Computed properties of TlHI2 (I4/mcm)

This crystal was modelled from TlHBr2 (I4/mcm; itself a constructed crystal) by replacing Br by I.

Method
Structure relaxed by r2SCAN in our DFT code. Also run on that structure: the hybrid HSE06 (VASP). Relaxed separately: PBEsol (our DFT code) and the machine-learned potential MACE-MPA-0.

Computing times, on virtual CPUs of a shared AMD EPYC server
Method | k-points | One run
r2SCAN (our DFT code) | 5×5×5 | 42 s on 1 CPU
PBEsol (our DFT code) | 5×5×5 | 24 s on 1 CPU
TPSS (VASP) | 5×5×5 | not given
HSE06 (VASP) | 3×3×3 | not given
HISS (our DFT code) | 3×3×3 | 62 s on 1 CPU
MACE-MPA-0 | n/a | under 1 s on 1 CPU
One run is the wall time to compute the 8-atom cell from scratch, at fixed geometry with those k-points, plus any analysis of its bands, orbitals and charges, which differs between methods.

Spin-orbit coupling is left out of the properties listed below, though the crystal holds I and Tl. The formation energy's elemental references include the I2 molecule.

Structure
The crystal is tetragonal (I4/mcm). Its primitive cell in POSCAR format:
TlHI2
1.0
-4.0379 4.0379 4.1508
4.0379 -4.0379 4.1508
4.0379 4.0379 -4.1508
H I Tl
2 4 2
Direct
0 0.5 0.5
0.5 0 0.5
0.1673 0.6673 0.8346
0.8327 0.3327 0.1654
0.6673 0.8327 0.5
0.3327 0.1673 0.5
0.75 0.75 0
0.25 0.25 0

Properties
Property | r2SCAN | HSE06 | PBEsol | MACE-MPA-0
Band gap (eV) | 2.36 | 2.62 | 1.65 | n/a
Formation energy (eV/atom) | −0.497 | n/a | −0.469 | −0.468
Volume per atom (Å³) | 33.84 | n/a | 31.53 | 35.37
Bulk modulus (GPa) | n/a | n/a | 16 | n/a
Harmonic-mean electron mass (m_e) | 0.277 | n/a | 0.225 | n/a
Harmonic-mean hole mass (m_e) | 0.53 | n/a | 0.42 | n/a

In r2SCAN the gap is direct; the valence edge is mainly I p and Tl s; the conduction edge is mainly Tl p. Local-orbital PBEsol in the program SIESTA disagrees on the formation energy, giving −0.622 eV/atom. MN12-L in the program VASP has no result, as it failed a test of convergence.

Stability
At 0 K, r2SCAN finds no imaginary vibration at the zone centre, though MACE-MPA-0 finds a vibration that is very soft or unstable.